Relaxed surfaces of CaMgTe2 (R-3m)

Miller indices refer to the conventional cell with roughly a = 4.3 Å, c = 21.4 Å. A slab's termination, or an adsorbate's site, needn't be the most stable one. Unless it was free, the lattice is the bulk crystal's, which may come from another functional.

A (10-14) slab (5 Ca, 5 Mg and 10 Te atoms), relaxed in r2SCAN:
20
Lattice="4.3557 0 0 0 8.7333 0 0 0 27.5151" pbc="T T F"
Te 0 4.535 7.427
Ca 2.178 2.21 7.648
Te 0 8.629 7.562
Mg 2.178 6.561 7.832
Mg 0 0.044 10.551
Ca 0 4.39 10.636
Te 2.178 2.095 10.741
Te 2.178 6.694 10.656
Te 0 0.132 13.677
Mg 2.178 2.194 13.758
Te 0 4.256 13.838
Ca 2.178 6.561 13.758
Te 2.178 2.294 16.774
Te 2.178 6.428 16.86
Ca 0 8.732 16.879
Mg 0 4.345 16.964
Mg 2.178 6.561 19.683
Ca 2.178 2.178 19.868
Te 0 4.492 19.953
Te 0 8.587 20.088

A (10-17) slab (14 Ca, 14 Mg and 28 Te atoms), relaxed in r2SCAN:
56
Lattice="8.7115 0 0 -2.1779 11.3333 0 0 0 31.6543" pbc="T T F"
Te 2.225 4.504 7.91
Te 6.494 4.477 7.913
Mg -0.006 5.911 8.15
Ca 0.023 2.429 8.762
Ca 4.336 2.458 8.792
Te 2.188 0.204 9.326
Te 6.526 0.282 9.322
Mg 2.262 9.775 10.145
Mg 6.449 9.78 10.141
Te -0.004 7.708 10.247
Te 4.358 7.746 10.328
Ca 2.261 5.465 10.959
Ca 6.449 5.455 10.953
Te 0.005 3.308 11.769
Te 4.352 3.253 11.793
Mg 2.158 1.259 12.146
Mg 6.556 1.278 12.167
Te 2.155 10.597 12.829
Te 6.554 10.599 12.829
Ca 4.352 8.375 13.434
Ca 0.003 8.352 13.479
Te 2.179 6.186 14.111
Te 6.532 6.185 14.106
Mg 0.002 4.185 14.648
Mg 4.355 4.185 14.68
Te 2.177 2.192 15.123
Te 6.534 2.186 15.117
Ca 0.001 0 15.831
Ca 4.355 0 15.823
Te 0 9.141 16.531
Te 4.355 9.148 16.537
Mg 2.176 7.148 17.007
Mg 6.535 7.148 16.975
Te -0.001 5.147 17.544
Te 4.357 5.149 17.548
Ca 2.175 2.981 18.175
Ca 6.538 2.958 18.22
Te 0.023 0.737 18.825
Te 4.335 0.734 18.825
Mg 0.02 10.074 19.508
Mg 4.334 10.055 19.488
Te 2.173 8.025 19.886
Te 6.538 8.08 19.861
Ca -0.083 5.869 20.695
Ca 4.441 5.878 20.702
Te 6.531 3.588 21.326
Te 2.182 3.626 21.407
Mg -0.085 1.558 21.509
Mg 4.44 1.554 21.513
Te -0.01 11.129 22.328
Te 4.363 11.051 22.332
Ca 2.155 8.904 22.892
Ca 6.553 8.876 22.862
Mg 2.184 5.422 23.504
Te -0.047 6.83 23.744
Te 4.396 6.856 23.741

A (21-34) slab (8 Ca, 8 Mg and 16 Te atoms), relaxed in r2SCAN:
32
Lattice="7.5695 0 0 2.5064 11.2483 0 0 0 24.7357" pbc="T T F"
Te 4.989 2.413 7.419
Te 2.863 7.852 7.398
Ca 8.965 10.764 7.638
Mg 4.043 5.167 7.978
Te 1.414 0.552 8.863
Ca 7.457 3.344 9.029
Te 6.331 6.286 8.955
Mg 4.828 8.92 9.161
Mg 3.892 1.725 10.031
Ca 8.952 7.357 10.131
Te 7.398 10.149 10.194
Te 2.612 4.441 10.29
Ca 0.006 0.015 11.632
Mg 5.146 5.628 11.577
Te 6.14 2.845 11.782
Te 3.86 8.364 11.782
Te 2.683 1.093 12.954
Te 7.469 6.822 12.954
Ca 1.247 3.922 13.104
Mg 6.183 9.558 13.159
Te 8.717 10.745 14.445
Te 3.931 5.036 14.541
Ca 2.377 7.828 14.605
Mg 4.93 2.213 14.704
Mg 6.501 6.266 15.575
Ca 1.366 0.594 15.707
Te 4.998 8.9 15.781
Te 7.409 3.386 15.873
Mg 7.286 10.019 16.758
Ca 2.364 4.421 17.098
Te 3.834 1.524 17.317
Te 8.466 7.333 17.337
